Relaxed structures: Fm-3m LiCl(100) on P2/c InTaO4(110)

6 cells of LiCl(100) on 2 of InTaO4(110), with [001] along [001]; the film is strained by +1.8% and −1.3% in the plane and +0.1% along its normal. The learned potential PET-MAD placed the film on the substrate, for up to three pairs of terminations. DFT then relaxed up to 6 Å on each side of the interface, with the rest of the substrate held and the rest of the film rigid, and the same atoms of each slab alone.

The interface (48 Cl, 20 In, 48 Li, 80 O and 20 Ta atoms), relaxed in r2SCAN+rVV10:
216
Lattice="5.1621 0 0 -0.2243 15.0749 0 0 0 51.84" pbc="T T F"
O 1.35 1.103 6.64
O 1.238 8.64 6.64
O 1.809 4.595 6.698
O 1.697 12.132 6.698
In 1.598 6.629 7.279
In 1.486 14.167 7.279
Ta 1.328 2.865 7.362
Ta 1.216 10.402 7.362
O 4.77 3.23 7.782
O 4.658 10.768 7.782
O 3.45 7.229 7.91
O 3.338 14.767 7.91
O 2.208 2.599 8.988
O 2.095 10.137 8.988
O 0.575 6.267 9.086
O 0.463 13.804 9.086
Ta 4.053 7.185 9.645
Ta 3.941 14.723 9.645
In 4.051 3.436 9.709
In 3.939 10.973 9.709
O 4.887 1.384 9.892
O 3.115 5.309 9.918
O 4.775 8.922 9.892
O 3.003 12.846 9.918
O 2.501 0.034 10.691
O 2.389 7.572 10.691
O 0.684 3.963 10.758
O 0.572 11.5 10.758
In 1.487 1.865 10.97
Ta 1.463 5.675 10.952
In 1.375 9.403 10.97
Ta 1.351 13.212 10.952
O 4.991 6.632 11.49
O 4.879 14.17 11.49
O 3.254 2.865 11.655
O 3.142 10.402 11.655
O 2.209 5.548 12.682
O 2.097 13.085 12.682
O 0.518 1.784 12.841
O 0.406 9.321 12.841
Ta 4.04 2.767 13.373
In 3.984 6.556 13.356
Ta 3.928 10.304 13.373
In 3.872 14.093 13.356
O 3.099 0.878 13.598
O 4.79 4.492 13.565
O 2.987 8.416 13.598
O 4.678 12.03 13.565
O 2.4 3.117 14.435
O 2.287 10.655 14.435
O 0.596 7.04 14.467
O 0.484 14.578 14.467
Ta 1.459 1.229 14.659
In 1.403 4.977 14.676
Ta 1.347 8.766 14.659
In 1.29 12.515 14.676
O 4.981 2.212 15.192
O 4.868 9.749 15.192
O 3.177 5.985 15.35
O 3.065 13.523 15.35
O 2.209 1.113 16.392
O 2.097 8.65 16.392
O 0.406 4.886 16.55
O 0.294 12.424 16.55
In 3.984 2.121 17.066
Ta 3.928 5.87 17.082
In 3.871 9.658 17.066
Ta 3.816 13.407 17.082
O 4.79 0.058 17.274
O 2.987 3.981 17.307
O 4.678 7.595 17.274
O 2.875 11.519 17.307
O 2.287 6.22 18.144
O 2.175 13.757 18.144
O 0.596 2.606 18.177
O 0.484 10.143 18.177
In 1.403 0.543 18.386
Ta 1.347 4.332 18.369
In 1.291 8.08 18.386
Ta 1.234 11.869 18.369
O 4.868 5.315 18.901
O 4.756 12.852 18.901
O 3.177 1.551 19.059
O 3.065 9.088 19.059
O 2.105 4.236 20.073
O 2.022 11.767 20.096
O 0.399 0.46 20.259
O 0.256 7.97 20.28
In 3.876 5.285 20.718
Ta 3.92 1.397 20.79
Ta 3.796 8.961 20.807
In 3.802 12.755 20.81
O 4.642 3.147 20.968
O 2.829 7.088 21.026
O 4.604 10.659 21.012
O 2.774 14.595 21.06
O 2.268 1.785 21.813
O 2.146 9.32 21.855
O 0.408 13.248 21.881
In 1.282 3.625 21.974
O 0.422 5.699 21.956
Ta 1.212 7.434 22.149
In 1.253 11.216 22.083
Ta 1.112 14.997 22.135
O 3.015 4.683 22.591
O 4.819 0.865 22.665
O 4.689 8.337 22.695
O 3.121 12.019 22.849
O 1.781 14.99 23.834
O 0.499 3.576 23.915
O 1.871 7.395 23.874
O 0.559 11.43 24.027
Ta 3.954 4.25 24.125
In 3.804 0.597 24.535
Ta 4.02 11.827 24.482
In 3.718 7.991 24.572
O 3.065 2.771 24.787
O 4.103 13.655 25.013
O 4.035 5.834 25.083
O 3.567 10.029 25.098
Li 1.379 2.941 25.534
Cl 4.945 1.485 26.545
Li 4.569 14.188 26.886
Li 3.75 9.832 27.038
Cl 1.481 4.89 27.053
Li 4.067 5.268 27.092
Cl 1.791 14.307 27.193
Cl 4.035 7.573 27.26
Cl 1.419 9.674 27.373
Cl 4.192 11.978 27.392
Li 1.443 7.306 27.534
Li 1.589 12.053 27.627
Li 1.59 4.534 29.65
Cl 4.159 4.671 29.604
Li 1.582 14.746 29.601
Cl 1.681 2.136 29.819
Cl 4.137 14.681 29.821
Cl 1.542 7.116 29.88
Li 1.493 9.677 29.894
Li 4.267 2.046 29.961
Li 4.116 7.208 30.027
Cl 4.092 9.65 29.969
Cl 1.535 12.153 29.962
Li 4.115 12.191 30
Li 1.661 2.117 32.423
Cl 4.242 2.117 32.423
Cl 1.624 4.63 32.423
Li 4.205 4.63 32.423
Li 1.586 7.142 32.423
Cl 4.167 7.142 32.423
Cl 1.549 9.655 32.423
Li 4.13 9.655 32.423
Li 1.512 12.167 32.423
Cl 4.093 12.167 32.423
Cl 1.474 14.68 32.423
Li 4.055 14.68 32.423
Cl 1.661 2.117 34.966
Li 4.242 2.117 34.966
Li 1.624 4.63 34.966
Cl 4.205 4.63 34.966
Cl 1.586 7.142 34.966
Li 4.167 7.142 34.966
Li 1.549 9.655 34.966
Cl 4.13 9.655 34.966
Cl 1.512 12.167 34.966
Li 4.093 12.167 34.966
Li 1.474 14.68 34.966
Cl 4.055 14.68 34.966
Li 1.661 2.117 37.51
Cl 4.242 2.117 37.51
Cl 1.624 4.63 37.51
Li 4.205 4.63 37.51
Li 1.586 7.142 37.51
Cl 4.167 7.142 37.51
Cl 1.549 9.655 37.51
Li 4.13 9.655 37.51
Li 1.512 12.167 37.51
Cl 4.093 12.167 37.51
Cl 1.474 14.68 37.51
Li 4.055 14.68 37.51
Cl 1.661 2.117 40.054
Li 4.242 2.117 40.054
Li 1.624 4.63 40.054
Cl 4.205 4.63 40.054
Cl 1.586 7.142 40.054
Li 4.167 7.142 40.054
Li 1.549 9.655 40.054
Cl 4.13 9.655 40.054
Cl 1.512 12.167 40.054
Li 4.093 12.167 40.054
Li 1.474 14.68 40.054
Cl 4.055 14.68 40.054
Li 1.673 2.122 42.635
Cl 4.242 2.116 42.569
Cl 1.623 4.629 42.569
Li 4.217 4.635 42.635
Li 1.598 7.147 42.635
Cl 4.167 7.141 42.569
Cl 1.549 9.653 42.569
Li 4.142 9.66 42.635
Li 1.524 12.172 42.635
Cl 4.092 12.166 42.569
Cl 1.474 14.678 42.569
Li 4.067 14.685 42.635
Li 4.246 2.121 44.996
Li 1.627 4.633 44.996
Li 4.171 7.146 44.996
Li 1.552 9.658 44.996
Li 4.096 12.17 44.996
Li 1.478 14.683 44.996
Cl 1.665 2.117 45.173
Cl 4.208 4.629 45.173
Cl 1.59 7.142 45.173
Cl 4.133 9.654 45.173
Cl 1.515 12.167 45.173
Cl 4.059 14.679 45.173

The strained slab of Fm-3m LiCl(100) alone (48 Cl and 48 Li atoms), relaxed in r2SCAN+rVV10:
96
Lattice="5.1621 0 0 -0.2243 15.0749 0 0 0 32" pbc="T T F"
Cl 4.244 2.115 7.073
Cl 1.627 4.628 7.063
Cl 4.173 7.141 7.067
Cl 1.557 9.656 7.065
Cl 4.099 12.168 7.065
Cl 1.477 14.679 7.067
Li 4.213 4.63 7.249
Li 1.585 7.148 7.249
Li 1.515 12.175 7.25
Li 1.681 2.127 7.251
Li 4.114 9.664 7.251
Li 4.088 14.677 7.253
Li 4.249 2.121 9.591
Li 1.625 4.634 9.594
Li 4.171 7.143 9.59
Li 1.549 9.657 9.592
Li 4.097 12.17 9.597
Li 1.48 14.681 9.594
Cl 1.664 2.119 9.669
Cl 4.207 4.632 9.671
Cl 1.591 7.142 9.668
Cl 4.135 9.657 9.667
Cl 1.517 12.168 9.668
Cl 4.059 14.679 9.67
Li 1.665 2.119 12.187
Cl 4.246 2.119 12.187
Cl 1.627 4.631 12.187
Li 4.208 4.631 12.187
Li 1.59 7.144 12.187
Cl 4.171 7.144 12.187
Cl 1.553 9.656 12.187
Li 4.134 9.656 12.187
Li 1.515 12.168 12.187
Cl 4.096 12.168 12.187
Cl 1.478 14.681 12.187
Li 4.059 14.681 12.187
Cl 1.665 2.119 14.731
Li 4.246 2.119 14.731
Li 1.627 4.631 14.731
Cl 4.208 4.631 14.731
Cl 1.59 7.144 14.731
Li 4.171 7.144 14.731
Li 1.553 9.656 14.731
Cl 4.134 9.656 14.731
Cl 1.515 12.168 14.731
Li 4.096 12.168 14.731
Li 1.478 14.681 14.731
Cl 4.059 14.681 14.731
Li 1.665 2.119 17.274
Cl 4.246 2.119 17.274
Cl 1.627 4.631 17.274
Li 4.208 4.631 17.274
Li 1.59 7.144 17.274
Cl 4.171 7.144 17.274
Cl 1.553 9.656 17.274
Li 4.134 9.656 17.274
Li 1.515 12.168 17.274
Cl 4.096 12.168 17.274
Cl 1.478 14.681 17.274
Li 4.059 14.681 17.274
Cl 1.665 2.119 19.818
Li 4.246 2.119 19.818
Li 1.627 4.631 19.818
Cl 4.208 4.631 19.818
Cl 1.59 7.144 19.818
Li 4.171 7.144 19.818
Li 1.553 9.656 19.818
Cl 4.134 9.656 19.818
Cl 1.515 12.168 19.818
Li 4.096 12.168 19.818
Li 1.478 14.681 19.818
Cl 4.059 14.681 19.818
Cl 4.245 2.117 22.334
Cl 1.627 4.63 22.334
Cl 4.171 7.142 22.334
Cl 1.552 9.655 22.334
Cl 4.096 12.167 22.334
Cl 1.478 14.68 22.334
Li 1.677 2.124 22.399
Li 4.22 4.636 22.399
Li 1.602 7.149 22.399
Li 4.146 9.661 22.399
Li 1.527 12.174 22.399
Li 4.071 14.686 22.399
Li 4.249 2.122 24.761
Li 1.631 4.634 24.761
Li 4.175 7.147 24.761
Li 1.556 9.659 24.761
Li 4.1 12.172 24.761
Li 1.481 14.684 24.761
Cl 1.668 2.118 24.937
Cl 4.212 4.63 24.937
Cl 1.593 7.143 24.937
Cl 4.137 9.655 24.937
Cl 1.519 12.168 24.937
Cl 4.062 14.68 24.937
